Orthorhombic Cs4Zn4AsP3 from first principles

Cs4Zn4AsP3 was derived from RbZnP (P63/mmc; itself a constructed crystal) by replacing Rb by Cs, then replacing 25% of the P by As in an ordered pattern.

Method
Structure relaxed by HSE06 in our DFT code. Also run on that structure: the hybrid DD-r2SCANH+SOC (our DFT code). Relaxed separately: r2SCAN (our DFT code).

Computing times, on virtual CPUs of a shared AMD EPYC server
Method | k-points | One run
HSE06 (our DFT code) | 4×4×4 | 77 s on 4 CPUs
r2SCAN (our DFT code) | 6×6×6 | 3.2 min on 1 CPU
DD-r2SCANH+SOC (our DFT code) | 3×3×3 | 3 min on 8 CPUs
G0W0@r2SCAN (VASP) | 3×3×3 | not given
evGW0@r2SCAN (VASP) | 2×2×2 | not given
One run is the wall time to compute the 12-atom cell from scratch, at fixed geometry with those k-points, plus any analysis of its bands, orbitals and charges, which differs between methods. One run of DD-r2SCANH+SOC (our DFT code) leaves out the run for its permittivity. Semilocal runs correct the energies, forces and stresses of HSE06 (our DFT code) for a coarse k-mesh, and a single run's time leaves them out.

The formation energy's elemental references include orthorhombic P. DD-r2SCANH is a dielectric-dependent global hybrid on r2SCAN, whose share of exact exchange is 1/ε∞. By the cell's electronic permittivity in r2SCAN, 1/ε∞ is 13.3%. The HSE06 k-mesh is coarse, which can put its gap about 0.05 eV off.

Structure
data_Cs4Zn4AsP3
_symmetry_space_group_name_H-M 'Imm2'
_symmetry_Int_Tables_number 44
_cell_length_a 4.168
_cell_length_b 23.414
_cell_length_c 7.222
_cell_angle_alpha 90
_cell_angle_beta 90
_cell_angle_gamma 90
loop_
_atom_site_label
_atom_site_fract_x
_atom_site_fract_y
_atom_site_fract_z
As1 0.5 0 0.166
P1 0 0 0.6676
P2 0 0.2496 0.3333
Zn1 0 0.2502 0.6666
Zn2 0 0 0.3419
Zn3 0 0.5 0.325
Cs1 0 0.3739 0.0012
Cs2 0 0.1254 0.9987

Properties
Band gap (eV): HSE06 gives 1.11, r2SCAN gives 0.63, DD-r2SCANH+SOC gives 1.27
Formation energy (eV/atom): HSE06 gives −0.472, r2SCAN gives −0.541
Volume per atom (Å³): HSE06 gives 29.36, r2SCAN gives 28.92
Harmonic-mean hole mass (m_e): r2SCAN gives 0.21

In HSE06 the gap is nearly direct in this ordered cell. The self-consistent evGW0@r2SCAN in the program VASP gives a band gap of 1.07 eV.

Stability
At 0 K, HSE06 finds no imaginary vibration at the zone centre.